Relaxed structures: amorphous SiO2/HfO2 with an oxide layer of 75% Cs and 25% Ba

Each slab has the added oxide between SiO2 below and HfO2 above. Learned potentials melted, quenched and relaxed it. DFT then relaxed only its middle, for up to 12 steps.

A slab (Ba2Cs6Hf24O101Si24), relaxed in r2SCAN:
157
Lattice="10.5 0 0 0 10.5 0 0 0 30" pbc="T T F"
O 4.412 6.795 5.094
O 7.144 5.593 5.195
O 6.762 8.245 5.233
O 9.366 8.758 5.242
O 7.743 0.365 5.428
O 1.712 7.989 5.424
O 1.966 5.513 5.63
Si 6.051 6.814 5.609
O 9.973 4.476 5.676
Si 2.872 6.86 5.814
Si 7.913 9.271 5.822
O 7.751 3.126 5.973
Si 8.308 4.665 5.999
O 5.55 1.588 6.104
Si 0.274 8.526 6.062
Si 7.18 1.645 6.303
Si 0.908 4.649 6.536
O 0.64 10.018 6.553
O 3.124 0.401 6.654
O 1.903 3.441 7.059
Si 4.538 0.977 7.221
O 5.881 6.712 7.221
O 10.245 7.582 7.262
O 8.402 5.485 7.396
O 3.268 7.054 7.392
Si 1.796 0.036 7.524
O 7.734 9.245 7.471
O 4.245 4.676 7.596
O 7.498 1.3 7.881
O 0.429 5.288 7.968
Si 4.544 6.226 7.979
Si 9.655 6.299 8.047
Si 3.195 3.532 8.071
O 5.365 10.351 8.072
O 4.045 2.17 8.179
O 1.057 1.199 8.419
Si 6.973 10.341 8.43
O 2.264 9.379 8.57
O 4.61 6.48 9.548
O 2.804 3.951 9.623
O 9.405 6.581 9.58
Si 0.62 0.981 10.021
O 7.223 10.124 9.955
O 9.818 0.019 10.128
Si 2.438 9.35 10.21
O 7.07 5.966 10.405
O 1.956 0.335 10.679
Si 5.541 6.185 10.824
O 3.931 9.107 10.776
O 0.424 2.374 10.859
Si 8.469 6.758 10.87
O 1.444 8.287 10.924
Si 8.493 9.974 11.016
Si 3.303 4.177 11.094
O 8.498 8.324 11.209
O 4.744 4.776 11.388
Cs 7.828 2.943 11.677
O 5.575 7.348 11.884
O 2.456 3.527 12.217
O 8.873 5.897 12.157
Si 4.392 8.464 12.248
O 8.195 0.296 12.288
Si 0.899 2.773 12.403
Si 1.624 7.804 12.497
O 0.889 6.371 12.571
O 3.202 7.383 12.618
O 10.444 3.985 12.852
Si 10.12 5.573 13.208
O 1.029 1.606 13.419
O 4.878 9.415 13.357
O 1.295 8.9 13.597
Cs 5.052 1.587 13.901
Cs 7.437 8.316 14.21
O 9.784 5.874 14.69
O 9.506 10.085 14.757
Hf 1.07 0.023 14.869
O 2.938 0.653 15.31
O 7.707 1.51 15.621
Si 8.949 0.526 15.934
Cs 2.741 7.224 16.143
O 10.358 1.314 16.325
O 6.009 4.119 16.387
Cs 0.588 3.918 16.525
O 1.343 9.734 16.697
Hf 6.602 2.368 17.13
Hf 3.327 0.193 17.239
O 5.206 1.018 17.165
Cs 9.384 7.194 17.262
O 8.716 10.145 17.304
O 3.22 4.558 17.709
Hf 5.21 4.939 18.034
O 4.079 9.08 17.973
Hf 0.059 0.299 18.272
O 2.042 1.16 18.462
O 8.043 2.22 18.498
O 6.804 6.017 18.674
O 5.6 3.208 18.823
O 0.825 5.725 18.963
O 0.592 9.069 19.071
Ba 6.659 9.58 19.169
O 0.03 2.05 19.535
Hf 2.618 5.011 19.536
O 4.158 6.162 19.531
O 9.095 0.023 20.037
Hf 8.642 2.184 20.323
O 3.841 0.861 20.447
Hf 1.958 1.849 20.398
O 3.392 3.363 20.356
O 8.977 7.202 20.437
O 8.827 4.343 20.503
Hf 7.172 5.873 20.595
Ba 3.457 8.654 20.585
Hf 5.147 2.383 20.697
Hf 10.364 5.633 20.707
O 6.775 1.144 20.836
Hf 10.144 8.949 20.766
O 1.182 4.11 21.129
O 1.175 0.225 21.24
O 6.307 4.077 21.232
O 1.062 7.432 21.23
O 6.365 7.536 21.196
O 10.276 2.254 22.829
O 10.274 5.752 22.829
O 10.274 9.253 22.829
O 5.022 2.255 22.854
O 5.021 5.754 22.852
O 5.021 9.254 22.853
O 2.304 2.247 23.039
O 7.549 2.256 23.037
O 2.303 5.749 23.036
O 7.548 5.754 23.038
O 2.304 9.249 23.039
O 7.546 9.255 23.04
Hf 1.189 0.498 23.317
Hf 6.434 0.505 23.334
Hf 1.189 3.998 23.314
Hf 6.434 4.004 23.335
Hf 1.188 7.499 23.315
Hf 6.434 7.503 23.335
Hf 3.769 2.248 24.436
Hf 9.026 2.253 24.417
Hf 3.768 5.748 24.434
Hf 9.026 5.752 24.417
Hf 3.769 9.248 24.436
Hf 9.025 9.253 24.417
O 5.064 0.502 24.809
O 10.316 0.503 24.785
O 5.064 4.002 24.811
O 10.319 4 24.785
O 5.064 7.5 24.81
O 10.318 7.503 24.784
O 2.621 0.498 24.857
O 7.878 0.506 24.852
O 2.621 3.998 24.852
O 7.879 4.005 24.853
O 2.621 7.498 24.853
O 7.879 7.503 24.851

A slab (Ba2Cs6Hf24O101Si24), relaxed in r2SCAN:
157
Lattice="10.5 0 0 0 10.5 0 0 0 30" pbc="T T F"
O 4.008 6.889 5.093
O 0.987 2.714 5.231
O 1.86 5.415 5.219
O 1.375 8.033 5.277
O 0.278 0.039 5.423
O 5.607 4.732 5.463
O 6.736 7.254 5.478
O 9.162 8.438 5.631
Si 2.464 6.873 5.689
O 5.872 1.86 5.814
Si 5.41 6.345 5.787
Si 0.933 4.253 5.852
Si 0.179 8.973 5.93
O 9.908 4.815 5.958
Si 1.073 1.298 6.082
O 6.916 9.828 6.076
O 2.594 0.757 6.304
Si 6.163 3.413 6.28
O 7.766 3.491 6.299
Si 7.649 8.38 6.268
Si 6.219 0.589 6.811
Si 8.824 4.387 7.098
O 2.664 7.051 7.309
O 1.383 4.031 7.382
O 5.21 6.527 7.385
O 4.829 0.07 7.507
O 0.377 8.959 7.528
O 0.527 1.597 7.612
Si 3.307 0.58 7.759
O 5.564 3.476 7.781
O 8.032 5.595 7.778
O 7.292 1.156 7.923
O 7.77 8.082 7.879
Si 3.836 6.4 8.236
O 9.531 3.603 8.339
O 3.392 2.081 8.381
Si 0.557 3.048 8.361
O 3.46 4.846 8.359
Si 4.21 3.451 8.645
O 2.446 10.055 8.721
Si 8.115 6.819 8.801
Si 1.102 9.11 8.939
Si 7.458 1.719 9.483
O 9.548 6.854 9.521
O 4.309 6.89 9.74
O 1.491 7.687 9.668
O 1.167 3.089 9.829
O 6.987 6.674 9.891
O 10.431 9.699 9.887
O 7.058 3.268 10.008
O 8.97 1.498 10.062
O 4.471 3.338 10.208
O 6.472 0.857 10.461
Si 0.315 6.906 10.533
Si 5.628 6.708 10.719
Si 5.808 3.666 11.026
O 0.69 5.436 11.029
Si 1.034 3.83 11.323
Si 9.766 9.385 11.358
O 5.691 5.229 11.463
O 8.162 9.195 11.518
Cs 3.109 0.854 11.623
Si 9.423 1.657 11.643
O 5.744 7.942 11.745
O 10.47 7.951 11.767
O 10.19 3.035 11.9
O 10.237 0.286 12.098
Si 6.586 1.196 12.083
O 2.284 3.586 12.204
O 5.763 2.608 12.277
O 8.077 1.614 12.532
Si 6.874 8.861 12.576
O 6.07 10.338 12.761
Cs 2.592 6.264 13.883
O 7.277 8.278 13.954
Cs 7.803 5.198 14.184
O 0.296 5.02 14.845
Cs 1.897 2.329 14.867
O 4.836 1.209 15.893
O 3.897 7.497 16.204
Ba 5.846 9.286 16.157
O 5.868 5.543 16.385
O 3.598 3.829 16.638
Cs 9.926 8.701 16.588
O 8.06 0.359 16.716
Hf 0.007 4.864 16.706
O 10.186 2.891 16.844
O 8.802 5.83 16.933
Hf 5.124 2.651 17.097
O 7.101 3.173 17.099
Hf 4.006 5.867 17.22
O 1.809 5.705 17.333
Hf 8.59 1.876 17.662
Hf 7.112 5.354 17.915
O 6.629 7.339 18.552
O 5.259 4.509 18.691
O 10.153 1.003 18.828
O 4.696 1.496 18.789
Ba 1.708 2.513 18.944
O 0.165 4.709 18.998
O 0.712 7.872 19.089
O 3.625 6.543 19.178
Hf 1.663 6.071 19.346
O 7.98 4.268 19.45
O 7.658 1.457 19.645
Cs 3.085 9.334 20.21
O 8.44 9.37 20.237
Hf 5.841 1.272 20.343
O 2.643 4.428 20.263
Hf 6.863 7.943 20.383
Hf 4.545 4.853 20.509
Hf 9.403 0.843 20.601
Hf 9.448 4.692 20.587
O 8.469 6.726 20.604
Hf 9.993 8.126 20.623
O 10.279 2.79 21.006
O 5.833 9.833 20.979
O 5.494 3.046 21.131
O 0.465 6.292 21.131
O 5.651 6.462 21.134
O 0.336 9.951 21.141
O 4.292 1.148 22.768
O 9.542 1.151 22.757
O 4.292 4.647 22.769
O 9.546 4.653 22.754
O 4.288 8.155 22.769
O 9.542 8.162 22.754
O 6.82 1.149 22.962
O 1.574 1.153 22.96
O 1.574 4.65 22.956
O 6.82 4.653 22.955
O 1.571 8.154 22.962
O 6.818 8.152 22.956
Hf 0.459 2.9 23.239
Hf 5.707 2.9 23.249
Hf 0.461 6.402 23.238
Hf 5.705 6.402 23.249
Hf 0.457 9.904 23.242
Hf 5.703 9.901 23.252
Hf 8.297 1.15 24.345
Hf 8.296 4.653 24.339
Hf 8.295 8.153 24.341
Hf 3.043 1.149 24.355
Hf 3.043 4.647 24.352
Hf 3.042 8.151 24.355
O 4.34 2.897 24.725
O 9.591 2.903 24.71
O 4.341 6.4 24.725
O 9.593 6.405 24.707
O 4.339 9.9 24.73
O 9.591 9.904 24.718
O 1.895 2.901 24.776
O 7.151 2.905 24.77
O 1.898 6.399 24.77
O 7.152 6.403 24.769
O 1.896 9.902 24.776
O 7.15 9.899 24.774

A slab (Ba2Cs6Hf24O101Si24), relaxed in r2SCAN:
157
Lattice="10.5 0 0 0 10.5 0 0 0 30" pbc="T T F"
O 7.545 0.778 5.049
O 10.329 0.141 5.165
O 1.851 8.677 5.277
O 4.796 1.503 5.393
O 2.276 0.732 5.543
O 2.401 5.958 5.495
O 6.737 3.185 5.561
Si 8.825 0.057 5.777
Si 6.364 1.635 5.806
O 4.416 7.71 5.778
O 8.548 8.969 5.772
Si 2.773 7.508 5.93
Si 1.202 10.078 5.87
O 6.147 5.694 5.973
O 2.776 3.269 6.053
Si 3.366 1.736 6.16
O 0.393 4.509 6.509
Si 2.027 4.667 6.463
Si 6.69 4.343 6.673
O 9.346 6.672 6.714
Si 5.548 6.995 6.734
Si 8.456 7.984 7.038
O 8.212 4.478 7.216
O 6.854 7.806 7.246
O 8.913 0.657 7.31
Si 9.656 5.201 7.324
O 6.475 1.238 7.388
O 2.497 7.604 7.53
O 0.888 9.844 7.461
O 3.584 1.217 7.675
O 5.593 3.934 7.816
O 2.55 5.073 7.951
O 4.798 6.534 8.095
O 9.142 8.653 8.343
Si 7.773 1.135 8.372
Si 3.217 6.475 8.441
Si 0.05 9.358 8.763
O 10.115 5.268 8.872
O 8.347 2.537 8.958
Si 3.591 1.439 9.219
O 2.436 2.571 9.35
Si 5.422 3.616 9.451
O 7.494 0.151 9.613
O 5.052 2.049 9.604
O 1.036 8.522 9.677
O 10.061 0.059 9.822
O 2.813 6.732 9.985
O 4.141 4.359 10.192
O 3.266 0.338 10.351
O 6.737 3.841 10.406
Si 0.002 5.095 10.431
Si 8.213 3.109 10.478
Si 2.74 3.545 10.589
Si 8.706 0.251 10.72
O 1.393 4.355 10.82
Si 1.586 7.494 10.767
O 9.255 4.23 11.006
O 0.288 6.537 11.092
O 8.521 1.769 11.371
Si 3.301 0.935 11.895
O 3.03 2.553 11.865
O 6.068 8.786 11.868
O 8.609 9.691 11.909
O 2.16 8.096 12.118
O 4.796 0.682 12.475
O 2.244 0.125 12.79
Si 7.5 8.814 12.763
Cs 5.59 5.664 13.006
Si 5.319 9.731 12.985
O 7.998 7.478 13.353
Si 2.425 9.075 13.427
O 4.074 8.967 13.674
O 6.713 9.894 13.86
Cs 10.223 0.75 14.488
O 1.53 8.803 14.659
Cs 10.058 6.305 14.87
O 6.218 4.171 15.18
Ba 6.897 1.663 16.064
O 0.963 2.69 16.19
Cs 3.647 3.353 16.263
O 8.581 3.769 16.36
Cs 5.888 8.569 16.714
Hf 6.989 4.995 16.792
O 9.102 1.179 17.24
O 4.932 0.946 17.262
O 5.254 5.917 17.313
O 8.286 6.433 17.308
Hf 10.038 2.962 17.402
Cs 1.975 6.259 17.794
Ba 1.858 0.322 17.929
O 7.008 4.471 18.844
O 10.104 4.601 18.825
O 3.882 9.472 18.845
O 6.99 1.843 18.918
O 10.216 9.796 18.916
O 3.757 4.219 18.963
O 7.093 9.829 19.015
Hf 5.155 0.63 19.215
O 0.163 2.043 19.182
Hf 8.744 0.682 19.269
Hf 5.136 5.644 19.333
Hf 8.542 5.944 19.308
O 3.282 1.538 19.536
O 6.73 6.934 19.74
O 1.573 7.753 19.891
O 4.004 6.893 20.206
O 9.077 7.486 20.38
Hf 6.973 3.115 20.569
Hf 3.579 3.154 20.605
Hf 10.367 3.451 20.587
Hf 3.325 8.667 20.565
Hf 7.135 8.664 20.629
Hf 0.116 8.822 20.583
O 5.35 1.979 20.845
O 8.74 2.113 20.789
O 1.734 4.078 21.034
O 8.677 4.68 21.026
O 5.304 9.633 21.042
O 5.345 4.512 21.072
O 8.722 9.947 21.097
O 1.753 9.958 21.158
O 3.508 8.637 22.748
O 7.018 8.639 22.748
O 10.499 8.638 22.748
O 0.006 3.387 22.755
O 3.507 3.387 22.753
O 7.009 3.389 22.751
O 0.006 0.665 22.942
O 3.507 0.662 22.944
O 7.009 0.665 22.939
O 0.004 5.913 22.944
O 3.506 5.912 22.945
O 7.006 5.915 22.94
Hf 1.754 4.798 23.238
Hf 5.257 4.798 23.235
Hf 8.755 4.796 23.235
Hf 5.26 10.05 23.23
Hf 8.757 10.046 23.233
Hf 1.754 10.051 23.231
Hf 0.006 2.131 24.337
Hf 3.507 2.134 24.334
Hf 7.009 2.132 24.333
Hf 0.003 7.385 24.332
Hf 3.506 7.384 24.331
Hf 7.008 7.384 24.331
O 1.757 3.427 24.71
O 5.258 3.426 24.706
O 8.752 3.424 24.709
O 1.753 8.677 24.699
O 5.259 8.677 24.7
O 8.757 8.676 24.711
O 1.756 0.985 24.759
O 5.258 0.985 24.758
O 8.757 0.981 24.76
O 1.755 6.238 24.76
O 5.257 6.237 24.758
O 8.754 6.233 24.76

A slab (Ba2Cs6Hf24O101Si24), relaxed in r2SCAN:
157
Lattice="10.5 0 0 0 10.5 0 0 0 30" pbc="T T F"
O 3.939 5.173 5.131
O 6.318 6.711 5.108
O 8.316 8.392 5.286
O 9.181 1.003 5.428
O 1.421 1.264 5.362
O 1.202 4.577 5.426
O 3.978 0.631 5.562
O 8.992 4.563 5.624
O 10.44 6.802 5.634
O 5.67 9.144 5.594
O 0.269 9.429 5.562
O 6.534 1.057 5.787
Si 5.37 5.598 5.799
Si 0.126 0.5 5.945
Si 6.825 8.054 5.869
O 6.305 4.277 5.956
Si 2.709 4.539 6.018
Si 9.786 8.22 5.993
Si 10.389 5.257 6.107
Si 5.329 0.082 6.237
Si 2.78 1.459 6.231
O 3.137 3.019 6.316
Si 7.97 1.132 6.509
Si 7.769 4.099 6.614
O 8.038 2.604 7.144
O 4.993 6.322 7.2
O 2.613 5.385 7.403
O 7.034 8.044 7.498
O 0.086 0.824 7.558
O 9.595 8.329 7.608
O 8.042 10.459 7.621
O 2.591 0.856 7.732
O 10.423 5.112 7.741
O 5.168 0.045 7.86
O 7.86 4.992 7.964
Si 3.793 6.082 8.243
Si 8.206 8.943 8.187
Si 1.27 0.757 8.659
Si 9.235 4.966 8.833
O 3.25 7.413 8.97
O 4.372 5.102 9.425
Si 4.991 0.134 9.47
O 1.137 9.861 9.46
O 1.41 1.93 9.784
O 9.435 3.704 9.794
O 9.13 6.276 9.814
O 8.231 9.011 9.781
O 6.392 0.733 10.013
O 3.815 1.084 10.01
O 4.656 9.198 10.202
Si 3.608 7.985 10.447
O 6.603 6.059 10.538
Si 5.116 5.509 10.814
Si 2.558 1.595 10.907
Si 8.116 6.203 11.083
Si 1.19 9.59 11.058
O 2.233 8.353 11.255
O 8.063 2.31 11.446
Si 9.242 3.458 11.426
O 4.273 6.815 11.368
Si 8.591 9.082 11.352
Si 6.974 1.157 11.47
O 10.195 9.313 11.61
O 1.92 0.354 11.79
O 3.17 2.692 11.884
O 5.165 4.314 11.878
O 8.499 4.896 11.95
O 8.247 7.595 11.949
O 7.687 10.259 12.038
O 5.686 1.677 12.333
O 0.003 3.186 12.274
Si 4.638 2.948 12.64
Cs 1.79 5.203 13.305
O 4.401 3.061 14.177
Cs 4.187 10.296 14.449
Cs 8.667 5.75 14.886
Cs 1.838 2.317 15.867
O 0.446 4.573 15.915
O 10.479 7.387 16.138
Cs 5.703 7.568 16.629
Cs 5.696 3.188 16.726
Ba 0.784 9.557 16.905
O 3.286 10.486 16.987
Hf 0.964 5.986 17.117
O 2.831 6.802 17.085
Ba 8.768 3.458 18.413
O 7.276 5.715 18.531
O 10.062 1.202 18.681
O 7.28 1.346 18.654
O 10.08 5.769 18.659
O 2.135 1.893 18.825
O 1.968 4.949 18.775
O 7.376 8.755 18.824
O 4.621 1.882 18.922
O 4.543 5.188 18.909
O 4.62 8.667 18.883
O 2.104 8.77 18.857
O 9.896 8.766 18.941
Hf 3.383 0.06 19
Hf 3.329 7.022 19.124
Hf 8.548 7.093 19.314
Hf 8.545 10.435 19.355
Hf 3.3 3.487 19.474
O 7.055 3.532 20.262
Hf 6.041 5.267 20.34
Hf 0.728 1.704 20.366
Hf 6.074 1.743 20.366
Hf 0.687 5.186 20.442
Hf 5.954 8.758 20.447
O 1.903 0.028 20.545
O 1.884 6.927 20.536
Hf 0.802 8.758 20.453
O 9.939 3.501 20.689
O 4.626 7 20.834
O 7.164 7.008 20.76
O 4.651 10.482 20.764
O 7.176 10.473 20.817
O 1.926 3.485 20.875
O 4.66 3.515 20.945
O 9.867 6.961 20.906
O 9.888 10.493 20.93
O 0.54 1.733 22.538
O 5.791 1.734 22.54
O 0.541 5.243 22.535
O 5.791 5.239 22.539
O 0.542 8.741 22.537
O 5.791 8.74 22.539
O 3.263 1.744 22.733
O 8.513 1.744 22.733
O 3.264 5.243 22.734
O 8.512 5.243 22.732
O 3.263 8.742 22.732
O 8.515 8.742 22.733
Hf 4.378 3.493 23.026
Hf 9.626 3.495 23.022
Hf 4.378 6.994 23.023
Hf 9.629 6.993 23.02
Hf 4.379 10.493 23.022
Hf 9.629 10.493 23.02
Hf 1.793 1.74 24.122
Hf 7.043 1.74 24.124
Hf 1.792 5.242 24.122
Hf 7.043 5.242 24.124
Hf 1.793 8.741 24.122
Hf 7.045 8.741 24.123
O 0.5 3.494 24.491
O 2.941 3.492 24.55
O 5.75 3.492 24.497
O 8.191 3.494 24.549
O 0.499 6.994 24.494
O 2.941 6.992 24.547
O 5.75 6.996 24.495
O 8.192 6.991 24.548
O 0.499 10.493 24.494
O 2.94 10.492 24.546
O 5.751 10.493 24.495
O 8.191 10.492 24.546

A slab (Ba2Cs6Hf24O101Si24), relaxed in r2SCAN:
157
Lattice="10.5 0 0 0 10.5 0 0 0 31" pbc="T T F"
O 1.486 5.811 5.464
O 2.027 2.975 5.72
O 1.448 0.438 5.758
O 0.643 8.482 5.82
O 9.312 0.175 6.139
O 3.98 1.221 6.135
O 10.128 4.132 6.217
Si 1.259 4.335 6.177
O 6.756 0.891 6.301
Si 1.515 7.2 6.373
O 5.111 9.277 6.381
Si 0.287 9.986 6.38
Si 2.407 1.551 6.454
O 3.102 7.544 6.587
Si 5.26 0.381 6.706
Si 8.188 0.898 7.113
Si 4.492 8.036 7.265
O 8.543 2.497 7.439
O 7.865 5.227 7.394
Si 9.067 4.085 7.472
O 5.612 6.841 7.46
O 1.867 4.511 7.68
O 0.76 6.857 7.779
O 0.387 9.993 8.003
O 2.063 1.444 8.084
O 5.217 0.581 8.306
Si 6.961 6.324 8.259
O 8.077 10.421 8.458
Si 0.943 5.465 8.6
O 10.018 4.666 8.723
O 7.754 7.709 8.692
O 4.125 8.691 8.722
Si 0.948 0.635 9.004
Si 7.734 9.177 9.426
Si 4.861 9.972 9.415
O 6.322 5.607 9.586
O 0.146 1.853 9.687
O 1.723 5.728 9.975
O 6.247 9.411 10.076
O 1.39 10.127 10.222
O 3.967 0.229 10.478
O 8.826 9.318 10.598
Si 5.682 5.239 11.044
Si 0.515 2.295 11.225
O 5.672 3.619 11.206
O 4.111 5.805 11.267
Si 2.517 6.237 11.286
O 2.456 7.866 11.318
O 2.12 2.004 11.424
O 0.271 3.839 11.548
Si 1.64 9.244 11.551
Si 3.302 0.952 11.77
O 9.912 1.48 12.055
O 6.661 5.898 12.157
Si 9.116 9.108 12.175
O 0.233 8.929 12.304
O 4.583 1.55 12.542
O 2.616 10.154 12.517
O 7.237 1.934 12.604
Si 5.779 2.73 12.599
O 1.651 5.729 12.591
O 8.258 7.848 12.619
O 9.356 5.583 12.816
Si 0.282 4.809 12.853
Si 8.691 1.401 13.12
Si 7.931 6.337 13.142
O 8.53 10.263 13.17
Cs 5.644 9.224 13.594
O 5.508 3.587 13.868
O 0.398 4.077 14.281
O 1.335 1.579 14.442
O 9.158 2.086 14.499
O 7.416 6.377 14.627
Si 0.231 2.54 14.993
Ba 4.984 5.59 15.136
Cs 1.354 9.271 15.254
Cs 3.964 1.751 15.786
O 0.16 2.747 16.605
O 5.675 4.035 16.839
O 4.072 9.402 16.83
Cs 9.608 5.929 16.907
O 9.608 9.284 17.011
Cs 6.843 9.042 17.483
O 3.658 5.97 17.618
Cs 7.891 2.528 17.892
O 1.657 0.239 17.976
O 2.904 2.776 18.188
O 1.626 8.075 18.324
Hf 1.025 2.266 18.442
Hf 5.235 4.97 18.419
O 6.698 6.332 18.522
Hf 3.272 9.603 18.507
Hf 0.064 9.485 18.605
O 0.585 3.978 19.343
Hf 2.587 6.505 19.276
O 4.453 0.576 19.351
O 9.997 0.916 19.406
O 3.89 7.94 19.715
O 9.439 8.067 19.713
O 5.661 3.444 19.831
O 8.703 4.964 19.816
Hf 3.724 2.319 19.943
O 3.628 4.812 19.943
Hf 7.809 6.751 20.186
O 1.836 1.798 20.484
O 6.729 8.563 20.555
O 1.089 6.367 20.719
O 1.145 9.567 20.699
Hf 10.195 4.626 21.001
O 6.373 6.05 21.345
Ba 6.57 0.606 21.37
Hf 0.207 0.908 21.357
Hf 0.072 8.05 21.443
Hf 4.975 4.636 21.517
Hf 5.056 7.981 21.451
O 9.678 2.731 21.763
O 4.185 2.785 21.914
O 9.239 6.416 21.886
O 9.406 9.846 21.948
O 3.926 6.31 21.993
O 4.375 9.713 21.967
O 0.135 1.034 23.56
O 5.388 1.024 23.572
O 0.137 4.531 23.564
O 5.392 4.527 23.57
O 0.139 8.028 23.565
O 5.392 8.019 23.575
O 2.861 1.019 23.756
O 8.107 1.034 23.764
O 2.861 4.519 23.758
O 8.11 4.536 23.769
O 2.865 8.018 23.763
O 8.11 8.031 23.767
Hf 3.978 2.771 24.05
Hf 9.223 2.784 24.049
Hf 9.223 9.783 24.047
Hf 3.98 6.267 24.053
Hf 9.225 6.283 24.053
Hf 3.978 9.77 24.055
Hf 1.388 1.022 25.144
Hf 1.389 4.52 25.148
Hf 1.39 8.02 25.149
Hf 6.639 1.029 25.158
Hf 6.639 4.529 25.16
Hf 6.641 8.027 25.162
O 0.095 2.779 25.52
O 5.345 2.779 25.527
O 0.093 6.277 25.526
O 5.342 6.271 25.535
O 0.092 9.783 25.518
O 5.342 9.776 25.534
O 2.537 2.768 25.571
O 7.788 2.78 25.58
O 2.534 6.267 25.572
O 7.787 6.283 25.586
O 2.533 9.769 25.572
O 7.785 9.781 25.577

A slab (Ba2Cs6Hf24O101Si24), relaxed in r2SCAN:
157
Lattice="10.5 0 0 0 10.5 0 0 0 30" pbc="T T F"
O 3.78 10.468 5.041
O 1.109 0.936 5.12
O 9.047 0.356 5.33
O 6.567 9.819 5.3
O 8.426 7.992 5.458
Si 2.573 0.771 5.8
Si 8.095 9.594 5.832
Si 10.237 1.318 5.955
O 10.096 2.97 5.965
O 6.473 6.124 5.957
Si 5.128 10.182 5.965
O 3.135 2.263 6.139
O 8.878 5.301 6.204
Si 7.968 6.648 6.314
O 5.051 3.951 6.484
O 5.435 1.147 6.647
Si 4.541 2.48 6.935
Si 9.962 4.317 6.927
O 4.681 8.892 6.85
Si 5.628 5.337 7.107
O 0.673 5.413 7.206
O 2.347 10.496 7.236
O 8.275 9.634 7.445
O 10.433 0.871 7.509
O 2.32 7.533 7.625
O 4.578 6.407 7.715
O 7.896 7.128 7.883
Si 3.906 7.888 7.864
Si 0.96 6.769 8.1
O 10.276 7.886 8.088
Si 1.273 0.52 8.34
O 6.603 4.826 8.306
O 9.624 3.639 8.374
Si 8.754 8.41 8.396
O 4.354 2.448 8.541
O 1.859 1.883 8.988
O 4.052 8.479 9.367
O 1.057 9.872 9.449
Si 3.119 2.724 9.593
O 1.078 6.29 9.65
O 2.796 4.305 9.812
Si 9.426 3.407 9.924
Si 6.874 5.033 9.902
O 8.494 8.936 9.897
O 8.384 4.57 10.329
O 6.682 6.602 10.308
O 8.975 1.901 10.411
O 0.402 3.484 10.572
Si 2.072 5.501 10.663
O 5.899 4.167 10.842
Si 3.72 8.093 10.911
Cs 6.053 0.816 11.031
O 3.529 2.107 11.008
O 3.222 6.574 11.076
Si 1.098 9.671 11.06
Si 8.844 8.993 11.491
O 2.57 9.12 11.473
O 0.656 0.621 11.639
O 10.436 8.626 11.579
O 5.126 8.245 11.729
Si 9.675 1.308 11.797
Si 6.404 7.197 11.796
O 8.711 0.015 12.116
O 1.294 5.09 12.069
Si 0.777 3.512 12.169
O 7.74 8.063 12.222
Si 5.8 4.326 12.527
Si 3.55 2.514 12.643
O 9.941 2.657 12.704
O 4.198 4.025 12.753
O 6.058 5.977 12.775
O 1.951 2.759 12.925
O 6.759 3.422 13.344
O 4.264 1.385 13.432
Cs 3.986 9.325 14.964
Cs 1.98 5.583 15.179
Cs 9.021 4.049 15.312
Cs 0.154 8.683 15.617
O 9.91 0.965 15.852
Ba 5.227 2.324 15.943
Cs 5.712 6.288 16.162
O 3.877 4.106 16.459
O 8.217 7.489 16.549
O 2.522 0.58 16.649
O 2.865 7.651 16.782
O 1.389 3.424 16.854
Hf 0.778 1.631 17.031
O 7.24 3.146 17.262
Ba 8.165 0.183 17.849
Hf 2.928 4.026 18.209
O 1.751 5.702 18.32
O 4.603 9.286 18.328
O 9.614 2.324 18.404
O 9.577 5.413 18.412
Hf 8.51 7.239 18.424
O 9.904 8.788 18.356
Hf 3.178 0.228 18.529
O 4.147 2.141 18.462
O 4.258 5.627 18.581
Hf 2.963 7.335 18.683
Hf 8.161 3.937 18.799
O 7.058 5.76 18.881
O 1.435 1.199 18.96
O 2.064 9.204 19.148
O 7.185 8.498 19.253
O 6.553 0.605 19.745
O 1.481 3.708 19.902
Hf 0.451 5.491 19.977
Hf 5.329 2.105 20.142
Hf 0.146 2.155 20.14
O 6.683 3.603 20.127
Hf 5.487 5.451 20.112
Hf 0.31 8.875 20.112
Hf 5.626 9.257 20.063
O 1.556 7.158 20.316
O 9.815 0.258 20.547
O 9.516 7.246 20.513
O 4.562 7.379 20.463
O 4.097 0.361 20.556
O 9.44 3.841 20.577
O 4.192 3.884 20.568
O 0.182 2.068 22.218
O 5.435 2.069 22.224
O 0.185 5.565 22.217
O 5.435 5.57 22.225
O 0.184 9.066 22.218
O 5.438 9.066 22.223
O 2.91 2.071 22.42
O 8.155 2.07 22.412
O 2.908 5.572 22.419
O 8.158 5.572 22.411
O 2.907 9.073 22.42
O 8.159 9.07 22.412
Hf 4.024 0.321 22.712
Hf 9.273 0.321 22.7
Hf 4.024 3.823 22.709
Hf 9.272 3.82 22.698
Hf 4.022 7.323 22.711
Hf 9.274 7.321 22.699
Hf 1.436 2.07 23.805
Hf 6.689 2.068 23.806
Hf 1.436 5.568 23.805
Hf 6.691 5.571 23.806
Hf 1.434 9.069 23.806
Hf 6.692 9.067 23.806
O 0.143 0.32 24.173
O 2.583 0.321 24.235
O 5.397 0.319 24.181
O 7.839 0.319 24.228
O 0.143 3.821 24.173
O 2.584 3.821 24.233
O 5.396 3.823 24.181
O 7.837 3.821 24.225
O 0.142 7.32 24.173
O 2.582 7.321 24.234
O 5.396 7.325 24.18
O 7.839 7.319 24.229
